Relaxed point defects in SrIr2O6 (P-31m)

Each is one defect in a periodic cell, named by the atoms that it adds and removes. Nearby atoms may have rearranged, and its site needn't be the most stable one. Unless it was free, the lattice is the bulk crystal's, which may come from another functional.

One Ir vacancy (Ir15O48Sr8, net moment 3 μB), relaxed in r2SCAN:
71
Lattice="-0.0271 0.047 10.6079 8.0034 4.5895 -5.304 -5.1517 8.9229 -5.2488" pbc="T T T"
O 1.846 11.86 -8.924
Ir 2.832 10.536 -7.921
O 6.382 7.367 -6.884
O 3.476 9.023 -6.901
O 1.145 10.664 -6.874
Sr 0.15 9.002 -5.263
Sr 5.435 9.016 -5.265
O 6.823 6.216 -3.858
O 1.745 6.233 -3.709
O -0.862 7.321 -3.659
O 4.416 7.378 -3.69
O -3.198 8.973 -3.667
O 2.087 9.032 -3.652
O 4.682 4.571 -3.635
O -0.817 10.62 -3.589
O 1.831 11.871 -3.624
Ir 5.311 3.065 -2.648
Ir 0.112 6.008 -2.634
Ir 5.507 6.146 -2.638
Ir -2.535 7.465 -2.61
Ir 2.741 7.517 -2.629
Ir 2.82 10.557 -2.604
Ir 0.14 11.978 -2.589
O 3.702 2.844 -1.568
O 0.764 4.504 -1.608
O 6.028 4.585 -1.586
O -1.567 6.139 -1.584
O 3.731 6.219 -1.642
O -4.158 7.258 -1.55
O -1.767 9.005 -1.635
O 3.474 9.041 -1.601
O 1.138 10.681 -1.552
O 1.108 7.298 -1.549
O 6.225 7.25 -1.419
Sr 0.006 0.023 0.002
Sr 2.712 4.587 -0.015
Sr 7.956 4.648 -0.011
Sr 0.096 9.002 0.041
O 1.911 2.731 1.441
O -0.581 4.743 1.513
O 4.634 4.562 1.631
O -3.541 6.19 1.633
O 1.714 6.211 1.625
O 7.002 6.293 1.607
O 4.391 7.408 1.631
O 2.072 9.065 1.635
O -0.873 10.73 1.632
O -0.833 7.387 1.718
O -3.215 8.993 1.667
Ir 2.576 1.601 2.653
Ir 0.078 5.927 2.679
Ir 5.364 6.095 2.666
Ir -2.551 7.492 2.692
Ir 2.696 7.552 2.672
O 3.64 2.876 3.706
O 6.015 4.595 3.7
O -1.576 6.164 3.749
O 3.672 6.229 3.701
O 1.041 7.402 3.672
O -1.838 9.013 3.742
O 1.221 1.622 3.818
O -4.191 7.277 3.757
O 0.724 4.786 3.89
Sr -2.573 4.49 5.33
Sr 2.732 4.551 5.347
O 1.686 2.907 6.939
O -0.659 4.529 6.945
O -3.568 6.198 6.933
Ir 2.663 1.59 7.965
Ir -0.008 3.024 7.97
O 0.97 1.708 8.994
